Relaxed structures from a DFT study of MoCl5 adsorbed on chlorinated monoclinic HfO2(-111), with 2.3 terminal Cl and 6.9 bridging Cl per nm²

They can include metastable forms and reference structures, such as a clean host or a free molecule. Learned potentials proposed many of the starting structures, and made any amorphous part.

A slab (Cl29Hf36MoO60, net moment 1 μB), relaxed in r2SCAN+rVV10 with the first 42 atoms held:
126
Lattice="11.8704 0 0 -4.9449 11.0328 0 0 0 30" pbc="T T F"
Cl 4.512 2.11 6
Cl -1.092 5.788 6.001
Cl 5.172 9.465 6
Cl -0.351 2.509 6.469
Cl 5.913 6.187 6.468
Cl 0.31 9.863 6.469
Cl 7.944 3.608 6.684
Cl 2.34 7.286 6.684
Cl -3.265 10.963 6.684
Cl 7.888 0.628 6.99
Cl 2.283 4.305 6.99
Cl -3.322 7.982 6.99
O 10.39 0.469 8.192
Hf 9.594 2.335 8.177
O 4.785 4.146 8.191
Hf 3.989 6.012 8.177
O -0.821 7.824 8.192
Hf -1.616 9.69 8.177
Hf 3.752 2.41 8.281
Hf -1.853 6.087 8.281
Hf 4.412 9.765 8.281
O 4.139 0.48 8.472
O -1.466 4.158 8.473
O 4.799 7.835 8.473
Hf 6.124 0.074 8.667
Hf 0.519 3.752 8.666
Hf 6.784 7.429 8.666
O 1.78 2.051 8.759
O 8.045 5.728 8.76
O 2.44 9.406 8.759
Hf 0.452 0.42 8.874
Hf 6.717 4.098 8.874
Hf 1.112 7.775 8.874
O 5.896 2.092 9.122
O 0.29 5.77 9.122
O 6.556 9.447 9.122
O -0.585 2.196 9.509
O 5.68 5.873 9.509
O 0.076 9.551 9.509
O 8.383 2.891 9.671
O 2.778 6.569 9.671
O -2.828 10.246 9.671
O 3.763 2.92 10.39
O -1.847 6.601 10.387
O 4.419 10.274 10.387
O 6.625 0.19 10.747
O 1.021 3.868 10.745
O 7.282 7.545 10.748
O 0.229 0.289 10.984
O 6.493 3.966 10.985
O 0.891 7.645 10.986
Hf 5.446 2.027 11.276
Hf -0.171 5.713 11.284
Hf 6.099 9.387 11.283
O -1.413 4.088 11.447
O 4.194 0.411 11.45
O 4.85 7.762 11.453
Hf -0.274 2.313 11.621
Hf 5.991 5.993 11.624
Hf 0.387 9.671 11.629
Hf 8.528 3.48 11.666
Hf 2.921 7.154 11.67
Hf -2.682 10.833 11.668
O 9.672 1.692 11.825
O 4.065 5.363 11.836
O -1.536 9.048 11.828
Hf 8.432 0.06 11.981
Hf 2.813 3.74 11.973
Hf -2.782 7.42 11.982
O 1.757 1.819 12.292
O 8.018 5.502 12.294
O 2.414 9.172 12.301
O 7.24 1.909 12.513
O 1.629 5.585 12.517
O -3.969 9.266 12.512
O 4.499 2.837 12.886
O -1.109 6.524 12.882
O 5.156 10.199 12.879
O -0.113 2.91 13.634
O 6.133 6.574 13.648
O 0.532 10.264 13.649
O 8.849 3.592 13.744
O 3.243 7.249 13.754
O -2.36 10.948 13.751
O 7.976 0.002 14.145
O 2.379 3.677 14.136
O -3.238 7.36 14.145
Hf 1.545 1.673 14.412
Hf 7.816 5.36 14.412
Hf 2.206 9.033 14.419
O 0.205 0.058 14.493
O 6.477 3.742 14.481
O 0.869 7.414 14.51
Hf 7.742 2.023 14.567
Hf 2.125 5.7 14.572
Hf -3.478 9.382 14.575
O 9.726 1.624 14.787
O -1.491 8.981 14.806
Hf 4.513 3.353 14.936
O 4.106 5.285 14.859
Hf -1.104 7.052 14.997
Hf 5.16 10.725 14.99
O 3.456 1.634 15.143
Hf -1.349 3.448 15.126
O -2.137 5.311 15.11
Hf 4.911 7.118 15.149
O 4.128 8.982 15.1
Hf -0.694 10.8 15.158
Cl 5.98 1.509 16.248
Cl 0.386 5.14 16.268
Cl 6.636 8.818 16.264
Cl 0.3 2.161 16.593
Cl 6.582 5.837 16.609
Cl 0.99 9.55 16.606
Cl 8.602 3.261 16.792
Cl 2.974 6.958 16.812
Cl -2.663 10.603 16.785
Cl 3.713 3.697 17.302
Cl -1.809 7.35 17.287
Cl 4.423 11.029 17.271
Cl 4.551 0.629 19.186
Cl 6.252 3.369 19.306
Cl 1.914 2.443 19.665
Mo 4.135 2.816 19.92
Cl 3.727 5.007 20.513
Cl 4.441 2.208 22.042

A slab (Cl29Hf36MoO60, net moment 1 μB), relaxed in r2SCAN+rVV10 with the first 42 atoms held:
126
Lattice="11.8704 0 0 -4.9449 11.0328 0 0 0 30" pbc="T T F"
Cl 4.512 2.11 6
Cl -1.092 5.788 6.001
Cl 5.172 9.465 6
Cl -0.351 2.509 6.469
Cl 5.913 6.187 6.468
Cl 0.31 9.863 6.469
Cl 7.944 3.608 6.684
Cl 2.34 7.286 6.684
Cl -3.265 10.963 6.684
Cl 7.888 0.628 6.99
Cl 2.283 4.305 6.99
Cl -3.322 7.982 6.99
O 10.39 0.469 8.192
Hf 9.594 2.335 8.177
O 4.785 4.146 8.191
Hf 3.989 6.012 8.177
O -0.821 7.824 8.192
Hf -1.616 9.69 8.177
Hf 3.752 2.41 8.281
Hf -1.853 6.087 8.281
Hf 4.412 9.765 8.281
O 4.139 0.48 8.472
O -1.466 4.158 8.473
O 4.799 7.835 8.473
Hf 6.124 0.074 8.667
Hf 0.519 3.752 8.666
Hf 6.784 7.429 8.666
O 1.78 2.051 8.759
O 8.045 5.728 8.76
O 2.44 9.406 8.759
Hf 0.452 0.42 8.874
Hf 6.717 4.098 8.874
Hf 1.112 7.775 8.874
O 5.896 2.092 9.122
O 0.29 5.77 9.122
O 6.556 9.447 9.122
O -0.585 2.196 9.509
O 5.68 5.873 9.509
O 0.076 9.551 9.509
O 8.383 2.891 9.671
O 2.778 6.569 9.671
O -2.828 10.246 9.671
O 3.763 2.92 10.39
O -1.847 6.602 10.387
O 4.419 10.275 10.387
O 6.625 0.19 10.747
O 1.021 3.868 10.745
O 7.281 7.545 10.747
O 0.229 0.289 10.984
O 6.494 3.966 10.986
O 0.891 7.645 10.986
Hf 5.446 2.027 11.276
Hf -0.171 5.714 11.284
Hf 6.099 9.387 11.283
O -1.412 4.087 11.447
O 4.194 0.411 11.451
O 4.85 7.762 11.453
Hf -0.274 2.313 11.621
Hf 5.991 5.993 11.625
Hf 0.387 9.671 11.629
Hf 8.528 3.48 11.666
Hf 2.922 7.154 11.67
Hf -2.682 10.833 11.668
O 9.672 1.692 11.825
O 4.065 5.363 11.836
O -1.536 9.048 11.828
Hf 8.432 0.061 11.982
Hf 2.812 3.74 11.973
Hf -2.782 7.42 11.982
O 1.758 1.819 12.291
O 8.019 5.502 12.294
O 2.414 9.172 12.302
O 7.24 1.908 12.513
O 1.629 5.585 12.516
O -3.969 9.266 12.512
O 4.499 2.838 12.886
O -1.109 6.525 12.882
O 5.156 10.199 12.879
O -0.113 2.91 13.634
O 6.132 6.574 13.647
O 0.532 10.264 13.65
O 8.85 3.591 13.744
O 3.243 7.249 13.754
O -2.361 10.947 13.751
O 7.975 0.002 14.145
O 2.379 3.677 14.135
O -3.238 7.359 14.145
Hf 1.546 1.673 14.412
Hf 7.817 5.36 14.412
Hf 2.206 9.032 14.419
O 0.205 0.057 14.493
O 6.477 3.742 14.481
O 0.869 7.413 14.51
Hf 7.742 2.023 14.568
Hf 2.125 5.699 14.572
Hf -3.478 9.381 14.575
O 9.726 1.624 14.786
O -1.491 8.981 14.806
Hf 4.513 3.353 14.934
O 4.106 5.284 14.858
Hf -1.103 7.052 14.998
Hf 5.16 10.725 14.99
O 3.457 1.633 15.141
Hf -1.349 3.447 15.126
O -2.136 5.311 15.109
Hf 4.911 7.117 15.149
O 4.128 8.982 15.1
Hf -0.694 10.799 15.157
Cl 5.979 1.509 16.249
Cl 0.385 5.14 16.269
Cl 6.636 8.818 16.265
Cl 0.3 2.161 16.592
Cl 6.582 5.836 16.609
Cl 0.989 9.55 16.607
Cl 8.603 3.26 16.791
Cl 2.974 6.958 16.811
Cl -2.664 10.603 16.784
Cl 3.711 3.697 17.3
Cl -1.81 7.35 17.287
Cl 4.422 11.03 17.27
Cl 4.536 0.642 19.184
Cl 6.254 3.36 19.3
Cl 1.904 2.48 19.672
Mo 4.129 2.83 19.917
Cl 3.763 5.035 20.493
Cl 4.409 2.226 22.044

A slab (Cl29Hf36MoO60, net moment 1 μB), relaxed in r2SCAN+rVV10 with the first 42 atoms held:
126
Lattice="11.8704 0 0 -4.9449 11.0328 0 0 0 30" pbc="T T F"
Cl 4.512 2.11 6
Cl -1.092 5.788 6.001
Cl 5.172 9.465 6
Cl -0.351 2.509 6.469
Cl 5.913 6.187 6.468
Cl 0.31 9.863 6.469
Cl 7.944 3.608 6.684
Cl 2.34 7.286 6.684
Cl -3.265 10.963 6.684
Cl 7.888 0.628 6.99
Cl 2.283 4.305 6.99
Cl -3.322 7.982 6.99
O 10.39 0.469 8.192
Hf 9.594 2.335 8.177
O 4.785 4.146 8.191
Hf 3.989 6.012 8.177
O -0.821 7.824 8.192
Hf -1.616 9.69 8.177
Hf 3.752 2.41 8.281
Hf -1.853 6.087 8.281
Hf 4.412 9.765 8.281
O 4.139 0.48 8.472
O -1.466 4.158 8.473
O 4.799 7.835 8.473
Hf 6.124 0.074 8.667
Hf 0.519 3.752 8.666
Hf 6.784 7.429 8.666
O 1.78 2.051 8.759
O 8.045 5.728 8.76
O 2.44 9.406 8.759
Hf 0.452 0.42 8.874
Hf 6.717 4.098 8.874
Hf 1.112 7.775 8.874
O 5.896 2.092 9.122
O 0.29 5.77 9.122
O 6.556 9.447 9.122
O -0.585 2.196 9.509
O 5.68 5.873 9.509
O 0.076 9.551 9.509
O 8.383 2.891 9.671
O 2.778 6.569 9.671
O -2.828 10.246 9.671
O 3.762 2.92 10.388
O -1.847 6.6 10.388
O 4.419 10.275 10.388
O 6.625 0.19 10.747
O 1.02 3.868 10.746
O 7.282 7.544 10.747
O 0.229 0.289 10.985
O 6.494 3.966 10.985
O 0.891 7.645 10.985
Hf 5.444 2.029 11.277
Hf -0.17 5.713 11.284
Hf 6.099 9.387 11.283
O -1.413 4.087 11.449
O 4.194 0.411 11.452
O 4.851 7.763 11.453
Hf -0.274 2.314 11.622
Hf 5.992 5.993 11.624
Hf 0.387 9.671 11.626
Hf 8.528 3.479 11.668
Hf 2.922 7.155 11.669
Hf -2.683 10.832 11.667
O 9.672 1.692 11.826
O 4.066 5.366 11.833
O -1.537 9.048 11.827
Hf 8.431 0.061 11.983
Hf 2.814 3.74 11.974
Hf -2.782 7.419 11.982
O 1.756 1.819 12.292
O 8.02 5.5 12.295
O 2.415 9.174 12.301
O 7.239 1.908 12.515
O 1.63 5.586 12.517
O -3.971 9.264 12.513
O 4.499 2.842 12.882
O -1.108 6.524 12.883
O 5.156 10.2 12.881
O -0.117 2.907 13.638
O 6.137 6.578 13.645
O 0.536 10.262 13.646
O 8.849 3.588 13.747
O -2.365 10.943 13.749
O 3.241 7.254 13.753
O 7.975 0.002 14.148
O 2.376 3.678 14.135
O -3.237 7.357 14.146
Hf 1.545 1.674 14.412
Hf 7.816 5.358 14.413
Hf 2.208 9.032 14.418
O 0.206 0.056 14.499
O 6.477 3.74 14.485
O 0.869 7.415 14.512
Hf 7.739 2.023 14.572
Hf 2.126 5.699 14.573
Hf -3.478 9.379 14.574
O 9.724 1.623 14.795
O 4.109 5.291 14.836
O -1.491 8.979 14.804
Hf 4.511 3.358 14.942
Hf -1.103 7.049 14.996
Hf 5.161 10.725 14.992
O 3.462 1.63 15.119
Hf -1.349 3.445 15.132
O -2.137 5.309 15.111
Hf 4.913 7.118 15.144
O 4.129 8.982 15.103
Hf -0.694 10.799 15.145
Cl 5.975 1.507 16.26
Cl 0.383 5.144 16.27
Cl 6.641 8.816 16.267
Cl 0.309 2.165 16.601
Cl 6.572 5.832 16.609
Cl 0.981 9.55 16.61
Cl 8.599 3.261 16.797
Cl 2.976 6.956 16.808
Cl -2.649 10.609 16.787
Cl 3.682 3.684 17.266
Cl -1.818 7.35 17.286
Cl 4.428 11.026 17.277
Cl 4.338 0.923 19.256
Cl 6.293 3.404 19.403
Cl 1.882 2.83 19.912
Mo 4.15 3.045 20.137
Cl 3.868 5.315 20.142
Cl 4.443 2.644 22.27

A slab (Cl29Hf36MoO60, net moment 1 μB), relaxed in r2SCAN+rVV10 with the first 42 atoms held:
126
Lattice="11.8704 0 0 -4.9449 11.0328 0 0 0 30" pbc="T T F"
Cl 4.512 2.11 6
Cl -1.092 5.788 6.001
Cl 5.172 9.465 6
Cl -0.351 2.509 6.469
Cl 5.913 6.187 6.468
Cl 0.31 9.863 6.469
Cl 7.944 3.608 6.684
Cl 2.34 7.286 6.684
Cl -3.265 10.963 6.684
Cl 7.888 0.628 6.99
Cl 2.283 4.305 6.99
Cl -3.322 7.982 6.99
O 10.39 0.469 8.192
Hf 9.594 2.335 8.177
O 4.785 4.146 8.191
Hf 3.989 6.012 8.177
O -0.821 7.824 8.192
Hf -1.616 9.69 8.177
Hf 3.752 2.41 8.281
Hf -1.853 6.087 8.281
Hf 4.412 9.765 8.281
O 4.139 0.48 8.472
O -1.466 4.158 8.473
O 4.799 7.835 8.473
Hf 6.124 0.074 8.667
Hf 0.519 3.752 8.666
Hf 6.784 7.429 8.666
O 1.78 2.051 8.759
O 8.045 5.728 8.76
O 2.44 9.406 8.759
Hf 0.452 0.42 8.874
Hf 6.717 4.098 8.874
Hf 1.112 7.775 8.874
O 5.896 2.092 9.122
O 0.29 5.77 9.122
O 6.556 9.447 9.122
O -0.585 2.196 9.509
O 5.68 5.873 9.509
O 0.076 9.551 9.509
O 8.383 2.891 9.671
O 2.778 6.569 9.671
O -2.828 10.246 9.671
O 3.758 2.925 10.387
O -1.847 6.597 10.387
O 4.423 10.275 10.39
O 6.626 0.19 10.745
O 1.016 3.868 10.747
O 7.285 7.545 10.746
O 0.228 0.288 10.985
O 6.496 3.968 10.985
O 0.889 7.644 10.984
Hf 5.434 2.036 11.284
Hf -0.167 5.71 11.283
Hf 6.106 9.382 11.276
O 4.193 0.41 11.446
O -1.415 4.085 11.453
O 4.855 7.767 11.451
Hf -0.274 2.315 11.624
Hf 5.992 5.994 11.629
Hf 0.386 9.668 11.621
Hf 8.527 3.477 11.67
Hf 2.923 7.156 11.668
Hf -2.682 10.835 11.666
O 9.671 1.686 11.835
O 4.069 5.371 11.828
O -1.538 9.048 11.825
Hf 8.417 0.062 11.972
Hf 2.823 3.743 11.982
Hf -2.779 7.416 11.982
O 1.753 1.825 12.293
O 8.019 5.495 12.302
O 2.418 9.175 12.291
O 7.234 1.907 12.516
O 1.636 5.588 12.512
O -3.97 9.264 12.512
O 4.496 2.847 12.882
O -1.11 6.522 12.879
O 5.159 10.193 12.886
O -0.133 2.897 13.647
O 6.138 6.586 13.65
O 0.547 10.266 13.634
O -2.361 10.947 13.744
O 8.848 3.572 13.754
O 3.245 7.27 13.751
O 7.985 0 14.135
O 2.367 3.682 14.145
O -3.235 7.358 14.145
Hf 1.552 1.683 14.412
Hf 7.811 5.354 14.42
Hf 2.205 9.028 14.413
O 0.212 0.065 14.48
O 6.474 3.736 14.51
O 0.865 7.413 14.492
Hf 7.731 2.021 14.573
Hf 2.127 5.704 14.575
Hf -3.468 9.378 14.568
O 4.114 5.304 14.806
O -1.484 8.98 14.786
O 9.712 1.608 14.857
Hf 5.174 10.708 14.933
Hf 4.502 3.374 14.998
Hf -1.105 7.048 14.989
O 3.469 1.634 15.109
Hf -1.354 3.44 15.148
O -2.137 5.304 15.099
O 4.117 8.989 15.14
Hf -0.688 10.803 15.126
Hf 4.911 7.122 15.157
Cl 6.639 8.866 16.25
Cl 5.991 1.462 16.269
Cl 0.371 5.141 16.264
Cl 0.317 2.159 16.608
Cl 6.593 5.874 16.608
Cl 0.96 9.516 16.593
Cl 8.578 3.282 16.809
Cl 2.941 6.926 16.783
Cl -2.607 10.616 16.791
Cl 9.311 0.021 17.298
Cl 3.795 3.673 17.286
Cl -1.844 7.352 17.27
Cl 5.185 8.014 19.192
Cl 6.914 10.719 19.288
Cl 2.558 9.868 19.681
Mo 4.786 10.208 19.915
Cl 9.388 1.388 20.477
Cl 5.062 9.615 22.045

A slab (Cl29Hf36MoO60, net moment 1 μB), relaxed in r2SCAN+rVV10 with the first 42 atoms held:
126
Lattice="11.8704 0 0 -4.9449 11.0328 0 0 0 30" pbc="T T F"
Cl 4.512 2.11 6
Cl -1.092 5.788 6.001
Cl 5.172 9.465 6
Cl -0.351 2.509 6.469
Cl 5.913 6.187 6.468
Cl 0.31 9.863 6.469
Cl 7.944 3.608 6.684
Cl 2.34 7.286 6.684
Cl -3.265 10.963 6.684
Cl 7.888 0.628 6.99
Cl 2.283 4.305 6.99
Cl -3.322 7.982 6.99
O 10.39 0.469 8.192
Hf 9.594 2.335 8.177
O 4.785 4.146 8.191
Hf 3.989 6.012 8.177
O -0.821 7.824 8.192
Hf -1.616 9.69 8.177
Hf 3.752 2.41 8.281
Hf -1.853 6.087 8.281
Hf 4.412 9.765 8.281
O 4.139 0.48 8.472
O -1.466 4.158 8.473
O 4.799 7.835 8.473
Hf 6.124 0.074 8.667
Hf 0.519 3.752 8.666
Hf 6.784 7.429 8.666
O 1.78 2.051 8.759
O 8.045 5.728 8.76
O 2.44 9.406 8.759
Hf 0.452 0.42 8.874
Hf 6.717 4.098 8.874
Hf 1.112 7.775 8.874
O 5.896 2.092 9.122
O 0.29 5.77 9.122
O 6.556 9.447 9.122
O -0.585 2.196 9.509
O 5.68 5.873 9.509
O 0.076 9.551 9.509
O 8.383 2.891 9.671
O 2.778 6.569 9.671
O -2.828 10.246 9.671
O 3.76 2.922 10.388
O -1.846 6.598 10.388
O 4.42 10.276 10.388
O 6.624 0.19 10.747
O 1.018 3.868 10.747
O 7.284 7.545 10.747
O 0.229 0.289 10.985
O 6.495 3.967 10.985
O 0.89 7.644 10.985
Hf 5.438 2.033 11.284
Hf -0.167 5.709 11.283
Hf 6.1 9.386 11.282
O 4.192 0.409 11.45
O -1.414 4.086 11.452
O 4.852 7.765 11.451
Hf -0.273 2.315 11.623
Hf 5.992 5.993 11.623
Hf 0.387 9.67 11.623
Hf 8.527 3.477 11.668
Hf 2.922 7.155 11.667
Hf -2.683 10.833 11.667
O 9.672 1.69 11.83
O 4.067 5.369 11.829
O -1.538 9.046 11.829
Hf 8.427 0.061 11.98
Hf 2.824 3.74 11.981
Hf -2.781 7.416 11.982
O 1.755 1.82 12.295
O 8.019 5.497 12.298
O 2.415 9.175 12.295
O 7.237 1.909 12.517
O 1.634 5.587 12.515
O -3.972 9.264 12.515
O 4.498 2.845 12.883
O -1.109 6.519 12.883
O 5.156 10.195 12.883
O -0.124 2.904 13.643
O 6.141 6.583 13.644
O 0.538 10.26 13.642
O -2.363 10.942 13.748
O 8.844 3.584 13.752
O 3.24 7.265 13.75
O 7.976 0 14.144
O 2.37 3.679 14.145
O -3.234 7.357 14.146
Hf 1.548 1.678 14.412
Hf 7.81 5.356 14.415
Hf 2.205 9.032 14.413
O 0.208 0.061 14.5
O 6.473 3.736 14.511
O 0.866 7.413 14.505
Hf 7.732 2.022 14.572
Hf 2.126 5.7 14.57
Hf -3.476 9.379 14.569
O 9.716 1.62 14.813
O 4.111 5.3 14.808
O -1.492 8.978 14.809
Hf 4.5 3.37 14.993
Hf -1.107 7.047 14.991
Hf 5.162 10.721 14.978
O 3.466 1.63 15.113
Hf -1.355 3.443 15.138
O -2.144 5.306 15.116
Hf 4.91 7.121 15.14
O 4.119 8.984 15.123
Hf -0.693 10.799 15.138
Cl 5.986 1.468 16.269
Cl 0.377 5.14 16.263
Cl 6.642 8.826 16.252
Cl 0.312 2.164 16.606
Cl 6.579 5.853 16.611
Cl 0.975 9.525 16.608
Cl 8.591 3.259 16.814
Cl 2.965 6.929 16.798
Cl -2.624 10.619 16.803
Cl 3.782 3.667 17.288
Cl -1.813 7.344 17.288
Cl 4.448 11.025 17.286
Cl 4.715 8.143 19.518
Cl 7.719 8.932 19.561
Cl -0.245 0.8 20.024
Mo 5.851 9.799 20.576
Cl 3.827 10.835 20.833
Cl 6.29 9.282 22.659

A slab (Cl29Hf36MoO60, net moment 1 μB), relaxed in r2SCAN+rVV10 with the first 42 atoms held:
126
Lattice="11.8704 0 0 -4.9449 11.0328 0 0 0 30" pbc="T T F"
Cl 4.512 2.11 6
Cl -1.092 5.788 6.001
Cl 5.172 9.465 6
Cl -0.351 2.509 6.469
Cl 5.913 6.187 6.468
Cl 0.31 9.863 6.469
Cl 7.944 3.608 6.684
Cl 2.34 7.286 6.684
Cl -3.265 10.963 6.684
Cl 7.888 0.628 6.99
Cl 2.283 4.305 6.99
Cl -3.322 7.982 6.99
O 10.39 0.469 8.192
Hf 9.594 2.335 8.177
O 4.785 4.146 8.191
Hf 3.989 6.012 8.177
O -0.821 7.824 8.192
Hf -1.616 9.69 8.177
Hf 3.752 2.41 8.281
Hf -1.853 6.087 8.281
Hf 4.412 9.765 8.281
O 4.139 0.48 8.472
O -1.466 4.158 8.473
O 4.799 7.835 8.473
Hf 6.124 0.074 8.667
Hf 0.519 3.752 8.666
Hf 6.784 7.429 8.666
O 1.78 2.051 8.759
O 8.045 5.728 8.76
O 2.44 9.406 8.759
Hf 0.452 0.42 8.874
Hf 6.717 4.098 8.874
Hf 1.112 7.775 8.874
O 5.896 2.092 9.122
O 0.29 5.77 9.122
O 6.556 9.447 9.122
O -0.585 2.196 9.509
O 5.68 5.873 9.509
O 0.076 9.551 9.509
O 8.383 2.891 9.671
O 2.778 6.569 9.671
O -2.828 10.246 9.671
O 3.758 2.924 10.387
O -1.847 6.597 10.387
O 4.423 10.275 10.39
O 6.626 0.19 10.746
O 1.017 3.868 10.747
O 7.284 7.545 10.746
O 0.228 0.288 10.986
O 6.496 3.968 10.986
O 0.889 7.644 10.985
Hf 5.435 2.036 11.284
Hf -0.166 5.709 11.283
Hf 6.106 9.382 11.276
O 4.193 0.41 11.447
O -1.415 4.085 11.453
O 4.855 7.766 11.452
Hf -0.274 2.315 11.624
Hf 5.992 5.994 11.629
Hf 0.386 9.668 11.621
Hf 8.527 3.476 11.67
Hf 2.923 7.155 11.668
Hf -2.682 10.835 11.666
O 9.67 1.686 11.836
O 4.069 5.371 11.829
O -1.539 9.048 11.825
Hf 8.417 0.062 11.973
Hf 2.823 3.743 11.982
Hf -2.779 7.416 11.982
O 1.753 1.824 12.294
O 8.019 5.495 12.302
O 2.418 9.174 12.292
O 7.234 1.907 12.517
O 1.636 5.588 12.513
O -3.971 9.263 12.513
O 4.496 2.847 12.882
O -1.109 6.521 12.879
O 5.159 10.193 12.886
O -0.133 2.896 13.647
O 6.137 6.585 13.65
O 0.547 10.265 13.634
O -2.361 10.946 13.744
O 8.848 3.571 13.754
O 3.245 7.269 13.751
O 7.984 -0.001 14.136
O 2.367 3.682 14.145
O -3.235 7.357 14.145
Hf 1.552 1.683 14.412
Hf 7.811 5.355 14.419
Hf 2.206 9.028 14.412
O 0.212 0.064 14.481
O 6.474 3.736 14.511
O 0.865 7.412 14.494
Hf 7.73 2.021 14.572
Hf 2.127 5.703 14.576
Hf -3.468 9.378 14.567
O 4.114 5.303 14.806
O -1.484 8.979 14.786
O 9.711 1.607 14.858
Hf 5.174 10.708 14.935
Hf 4.502 3.374 14.998
Hf -1.105 7.047 14.99
O 3.469 1.633 15.109
Hf -1.354 3.44 15.149
O -2.138 5.304 15.099
O 4.117 8.989 15.141
Hf -0.689 10.803 15.125
Hf 4.911 7.121 15.157
Cl 6.64 8.864 16.249
Cl 5.99 1.462 16.269
Cl 0.371 5.14 16.265
Cl 0.317 2.159 16.609
Cl 6.593 5.872 16.607
Cl 0.959 9.515 16.593
Cl 8.58 3.279 16.812
Cl 2.943 6.927 16.785
Cl -2.607 10.615 16.791
Cl 9.319 0.019 17.302
Cl 3.792 3.672 17.286
Cl -1.849 7.351 17.268
Cl 5.211 7.99 19.191
Cl 6.913 10.709 19.296
Cl 2.568 9.825 19.67
Mo 4.791 10.177 19.918
Cl 9.381 1.349 20.502
Cl 5.052 9.567 22.046
